Relaxed crystal structures

LiZnPS4 (I-4), relaxed in PBE:
{"group": "I-4", "cell": {"a": 5.819, "c": 9.084}, "sites": [["Li", "2a", 0, 0, 0], ["Zn", "2b", 0, 0, 0.5], ["P", "2c", 0, 0.5, 0.25], ["S", "8g", 0.2093, 0.2768, 0.3656]]}

Ag2ZnI4 (I-4), relaxed in PBE:
{"group": "I-4", "cell": {"a": 6.37, "c": 12.93}, "sites": [["Zn", "2a", 0, 0, 0], ["Ag", "2b", 0, 0, 0.5], ["Ag", "2c", 0, 0.5, 0.25], ["I", "8g", 0.2757, 0.2535, 0.3762]]}

Li2ZnCl4 (I-4), relaxed in PBE:
{"group": "I-4", "cell": {"a": 5.479, "c": 11.155}, "sites": [["Zn", "2a", 0, 0, 0], ["Li", "2b", 0, 0, 0.5], ["Li", "2c", 0, 0.5, 0.25], ["Cl", "8g", 0.2523, 0.2638, 0.3804]]}

Li2MgCl4 (I-4), relaxed in PBE:
{"group": "I-4", "cell": {"a": 5.579, "c": 11.229}, "sites": [["Mg", "2a", 0, 0, 0], ["Li", "2b", 0, 0, 0.5], ["Li", "2c", 0, 0.5, 0.25], ["Cl", "8g", 0.2414, 0.2642, 0.3805]]}

Li2BeCl4 (I-4), relaxed in PBE:
{"group": "I-4", "cell": {"a": 5.295, "c": 10.781}, "sites": [["Be", "2a", 0, 0, 0], ["Li", "2b", 0, 0, 0.5], ["Li", "2c", 0, 0.5, 0.25], ["Cl", "8g", 0.2769, 0.2818, 0.3879]]}

Li2BeCl4 (I-42m), relaxed in PBE:
{"group": "I-42m", "cell": {"a": 5.737, "c": 9.559}, "sites": [["Li", "4d", 0, 0.5, 0.25], ["Be", "2a", 0, 0, 0], ["Cl", "8i", 0.2082, 0.2082, 0.1195]]}

NaLiBeCl4 (I-4), relaxed in PBE:
{"group": "I-4", "cell": {"a": 6.168, "c": 9.494}, "sites": [["Na", "2a", 0, 0, 0], ["Li", "2b", 0, 0, 0.5], ["Be", "2c", 0, 0.5, 0.25], ["Cl", "8g", 0.1712, 0.2833, 0.3681]]}

Li2BeBr4 (I-42m), relaxed in PBE:
{"group": "I-42m", "cell": {"a": 6.087, "c": 10.308}, "sites": [["Li", "4d", 0, 0.5, 0.25], ["Be", "2a", 0, 0, 0], ["Br", "8i", 0.2134, 0.2134, 0.1181]]}
